Relaxed structures from a DFT study of B on Si's site next to interstitial H in Si2N2O (Cmc21)

They can include metastable forms, forms that only their symmetry keeps from distorting, and reference structures, such as a clean host or a free molecule. Many lattices were held, and may come from another functional. Learned potentials proposed many of the starting structures, and made any amorphous part.

A supercell with the defect (1 B, 1 H, 32 N, 16 O and 31 Si atoms), relaxed in r2SCAN:
81
Lattice="8.8847 5.501 0 4.4423 -8.2515 4.8559 4.4423 2.7505 -9.7118" pbc="T T T"
Si 6.047 1.981 -7.354
Si 7.299 -0.812 -7.287
Si 11.739 1.927 -7.274
Si 10.464 4.68 -7.279
O 4.474 1.612 -7.144
O 8.891 4.362 -7.032
N 6.944 0.712 -6.558
N 10.821 0.673 -6.532
N 6.392 3.448 -6.529
N 11.358 3.428 -6.507
N 15.243 3.451 -6.533
N 10.866 6.179 -6.516
Si 11.748 -1.978 -4.873
Si 5.957 -1.9 -4.862
Si 7.313 0.832 -4.881
Si 10.462 0.801 -4.857
Si 6.031 3.582 -4.857
Si 16.094 0.847 -4.842
Si 11.717 3.587 -4.828
Si 10.461 6.326 -4.845
O 13.316 -1.622 -4.623
O 8.89 1.128 -4.608
O 13.283 3.967 -4.609
O 8.766 -4.283 -4.485
H 8.955 -3.35 -4.348
N 11.42 -3.541 -4.161
N 6.93 -0.683 -4.119
N 10.817 -0.73 -4.113
N 15.789 -0.674 -4.104
N 11.389 2.049 -4.099
N 6.41 2.075 -4.108
N 15.152 2.08 -4.101
N 10.804 4.832 -4.046
Si 11.76 -3.597 -2.458
Si 5.984 -3.583 -2.41
Si 7.304 -0.829 -2.442
Si 10.448 -0.842 -2.436
Si 16.214 -0.822 -2.442
Si 6.052 1.937 -2.436
Si 11.743 1.911 -2.421
Si 10.485 4.714 -2.343
O 8.875 -1.192 -2.213
O 4.483 1.634 -2.184
O 13.307 1.573 -2.125
O 8.9 4.441 -2.123
N 6.943 -4.822 -1.669
N 6.384 -2.069 -1.678
N 11.382 -2.082 -1.7
N 6.961 0.681 -1.679
N 10.802 0.671 -1.683
N 6.42 3.439 -1.672
N 11.382 3.414 -1.667
N 2.109 0.656 -1.513
Si 7.321 -4.688 0.01
Si 2.894 -1.92 -0.007
Si 6.037 -1.933 0
Si 11.759 -1.924 -0.019
B 2.168 0.713 -0.033
Si 7.314 0.825 0
Si 10.45 0.831 -0.005
Si 6.008 3.569 -0.006
O 8.896 -4.359 0.247
O 4.469 -1.627 0.243
O 13.328 -1.572 0.214
O 8.882 1.159 0.255
N 10.825 -0.682 0.743
N 2.081 -0.574 0.706
N 6.945 -6.197 0.782
N 6.398 -3.442 0.755
N 11.403 -3.427 0.758
N 6.945 -0.683 0.758
N 6.388 2.066 0.756
N 11.364 2.085 0.752
Si 6.008 -3.587 2.423
Si 11.769 -3.55 2.44
Si 10.439 -0.812 2.417
Si 7.341 -6.336 2.457
O 4.43 -3.914 2.67
O 8.871 -1.142 2.675
N 6.938 -4.822 3.172
N 11.347 -2.051 3.188

A supercell with the defect (1 B, 1 H, 32 N, 16 O and 31 Si atoms), relaxed in HSE06:
81
Lattice="8.8847 5.501 0 4.4423 -8.2515 4.8559 4.4423 2.7505 -9.7118" pbc="T T T"
Si 6.049 1.982 -7.352
Si 7.298 -0.81 -7.286
Si 11.736 1.93 -7.272
Si 10.467 4.683 -7.277
O 4.473 1.631 -7.156
O 8.892 4.383 -7.045
N 6.932 0.709 -6.553
N 10.833 0.67 -6.527
N 6.405 3.443 -6.524
N 11.345 3.426 -6.502
N 15.256 3.447 -6.528
N 10.879 6.176 -6.511
Si 11.746 -1.981 -4.871
Si 5.96 -1.902 -4.861
Si 7.312 0.83 -4.879
Si 10.464 0.799 -4.856
Si 6.033 3.58 -4.856
Si 16.089 0.844 -4.841
Si 11.715 3.586 -4.826
Si 10.464 6.324 -4.844
O 13.317 -1.643 -4.635
O 8.89 1.109 -4.618
O 13.283 3.948 -4.62
O 8.764 -4.297 -4.502
H 8.955 -3.37 -4.354
N 11.411 -3.54 -4.158
N 6.917 -0.678 -4.114
N 10.83 -0.726 -4.108
N 15.776 -0.671 -4.098
N 6.423 2.079 -4.103
N 11.376 2.053 -4.094
N 15.165 2.085 -4.095
N 10.818 4.837 -4.04
Si 11.759 -3.595 -2.457
Si 5.987 -3.58 -2.408
Si 7.301 -0.826 -2.441
Si 10.45 -0.839 -2.435
Si 16.213 -0.82 -2.44
Si 6.054 1.939 -2.434
Si 11.74 1.914 -2.42
Si 10.487 4.718 -2.34
O 8.874 -1.173 -2.226
O 4.482 1.654 -2.197
O 13.307 1.593 -2.138
O 8.9 4.463 -2.136
N 6.932 -4.825 -1.664
N 6.396 -2.072 -1.673
N 11.369 -2.086 -1.695
N 6.948 0.678 -1.673
N 10.814 0.667 -1.677
N 6.433 3.435 -1.667
N 11.369 3.412 -1.661
N 2.122 0.653 -1.506
Si 7.319 -4.691 0.012
Si 2.891 -1.921 -0.005
Si 6.038 -1.934 0.002
Si 11.756 -1.926 -0.018
B 2.172 0.713 -0.028
Si 7.312 0.823 0.002
Si 10.453 0.829 -0.004
Si 6.011 3.567 -0.005
O 8.896 -4.379 0.236
O 4.468 -1.646 0.232
O 13.328 -1.593 0.203
O 8.883 1.139 0.245
N 10.838 -0.678 0.748
N 2.092 -0.57 0.711
N 6.931 -6.193 0.788
N 6.411 -3.438 0.76
N 11.39 -3.423 0.763
N 6.932 -0.678 0.764
N 6.402 2.07 0.761
N 11.352 2.089 0.757
Si 6.01 -3.584 2.424
Si 11.767 -3.547 2.441
Si 10.44 -0.81 2.418
Si 7.338 -6.333 2.46
O 4.431 -3.895 2.657
O 8.87 -1.121 2.662
N 6.926 -4.825 3.178
N 11.332 -2.056 3.193

A supercell with the defect (1 B, 1 H, 32 N, 16 O and 31 Si atoms), relaxed in PBEsol:
81
Lattice="8.8847 5.501 0 4.4423 -8.2515 4.8559 4.4423 2.7505 -9.7118" pbc="T T T"
Si 6.038 1.973 -7.358
Si 7.306 -0.815 -7.291
Si 11.749 1.922 -7.277
Si 10.455 4.672 -7.285
O 4.471 1.568 -7.125
O 8.885 4.322 -7.027
N 6.961 0.718 -6.568
N 10.804 0.678 -6.543
N 11.376 3.432 -6.517
N 6.366 3.451 -6.537
N 15.228 3.455 -6.544
N 10.843 6.181 -6.527
Si 11.744 -1.975 -4.874
Si 5.96 -1.895 -4.866
Si 7.318 0.841 -4.884
Si 10.456 0.81 -4.862
Si 6.021 3.588 -4.859
Si 16.121 0.849 -4.846
Si 11.725 3.593 -4.832
Si 10.454 6.331 -4.849
O 13.309 -1.602 -4.591
O 8.889 1.17 -4.588
O 13.289 3.992 -4.586
O 8.802 -4.286 -4.468
H 8.978 -3.347 -4.276
N 11.403 -3.541 -4.17
N 6.948 -0.682 -4.129
N 10.796 -0.729 -4.124
N 15.805 -0.677 -4.114
N 11.407 2.047 -4.11
N 6.388 2.072 -4.116
N 15.164 2.081 -4.109
N 10.789 4.83 -4.055
Si 11.756 -3.604 -2.467
Si 5.989 -3.589 -2.415
Si 7.309 -0.832 -2.446
Si 10.445 -0.845 -2.441
Si 16.216 -0.83 -2.445
Si 6.041 1.929 -2.438
Si 11.753 1.906 -2.427
Si 10.478 4.707 -2.348
O 8.876 -1.23 -2.197
O 4.477 1.587 -2.159
O 13.314 1.536 -2.12
O 8.898 4.386 -2.108
N 6.964 -4.82 -1.677
N 6.367 -2.064 -1.687
N 11.399 -2.079 -1.711
N 6.981 0.687 -1.688
N 10.789 0.676 -1.692
N 6.392 3.445 -1.682
N 11.407 3.42 -1.678
N 2.071 0.661 -1.519
Si 7.324 -4.683 0.009
Si 2.899 -1.906 -0.009
Si 6.032 -1.924 -0.003
Si 11.762 -1.918 -0.025
B 2.115 0.72 -0.039
Si 7.324 0.832 -0.003
Si 10.45 0.84 -0.009
Si 5.999 3.574 -0.009
O 13.326 -1.538 0.236
O 8.892 -4.321 0.275
O 4.47 -1.579 0.269
O 8.886 1.2 0.275
N 6.376 -3.445 0.743
N 11.417 -3.429 0.748
N 6.971 -0.686 0.748
N 10.809 -0.683 0.733
N 2.052 -0.572 0.695
N 6.373 2.063 0.745
N 11.386 2.086 0.742
N 6.959 -6.2 0.774
Si 6.003 -3.591 2.419
Si 11.773 -3.558 2.435
Si 10.44 -0.818 2.414
Si 7.338 -6.345 2.456
O 4.431 -3.947 2.693
O 8.877 -1.181 2.699
N 6.957 -4.817 3.161
N 11.38 -2.045 3.178

A supercell with the defect (1 B, 1 H, 32 N, 16 O and 31 Si atoms), relaxed in RPBE:
81
Lattice="8.8847 5.501 0 4.4423 -8.2515 4.8559 4.4423 2.7505 -9.7118" pbc="T T T"
Si 6.035 1.965 -7.358
Si 7.312 -0.827 -7.291
Si 11.757 1.909 -7.278
Si 10.452 4.661 -7.286
O 4.474 1.519 -7.11
O 8.888 4.268 -7.003
N 6.988 0.719 -6.575
N 10.778 0.681 -6.551
N 15.2 3.459 -6.553
N 11.405 3.434 -6.526
N 6.343 3.456 -6.545
N 10.821 6.184 -6.535
Si 11.754 -1.967 -4.875
Si 5.949 -1.887 -4.867
Si 7.325 0.847 -4.884
Si 10.451 0.817 -4.863
Si 6.017 3.597 -4.86
Si 10.449 6.339 -4.85
Si 16.121 0.861 -4.848
Si 11.73 3.601 -4.832
O 13.311 -1.546 -4.573
O 8.891 1.219 -4.569
O 13.286 4.05 -4.57
O 8.788 -4.214 -4.456
H 8.915 -3.268 -4.295
N 11.44 -3.545 -4.178
N 6.974 -0.691 -4.138
N 10.772 -0.735 -4.133
N 15.835 -0.68 -4.125
N 11.434 2.042 -4.118
N 6.362 2.066 -4.126
N 15.121 2.072 -4.12
N 10.761 4.824 -4.064
Si 11.766 -3.614 -2.466
Si 5.978 -3.6 -2.416
Si 10.439 -0.856 -2.441
Si 7.315 -0.843 -2.447
Si 16.224 -0.839 -2.447
Si 6.037 1.92 -2.439
Si 11.758 1.895 -2.427
Si 10.471 4.695 -2.349
O 8.876 -1.283 -2.181
O 4.481 1.534 -2.144
O 13.311 1.481 -2.098
O 8.898 4.33 -2.087
N 6.987 -4.816 -1.687
N 6.34 -2.062 -1.696
N 11.428 -2.074 -1.719
N 7.009 0.689 -1.697
N 10.76 0.679 -1.701
N 6.367 3.448 -1.691
N 11.435 3.423 -1.687
N 2.049 0.665 -1.527
Si 7.331 -4.675 0.006
Si 2.908 -1.901 -0.01
Si 6.027 -1.918 -0.004
Si 11.77 -1.909 -0.025
B 2.122 0.721 -0.044
Si 7.33 0.84 -0.004
Si 10.442 0.848 -0.01
Si 5.995 3.584 -0.01
O 8.893 -4.269 0.289
O 4.472 -1.53 0.286
O 13.328 -1.486 0.255
O 8.886 1.252 0.293
N 6.35 -3.451 0.735
N 11.445 -3.434 0.74
N 6.998 -0.692 0.739
N 10.783 -0.689 0.723
N 2.029 -0.576 0.687
N 6.347 2.057 0.737
N 11.413 2.078 0.734
N 6.987 -6.206 0.763
Si 5.998 -3.603 2.419
Si 11.781 -3.568 2.435
Si 10.433 -0.829 2.412
Si 7.348 -6.354 2.453
O 4.431 -4.002 2.71
O 8.877 -1.238 2.714
N 6.987 -4.813 3.153
N 11.408 -2.04 3.168
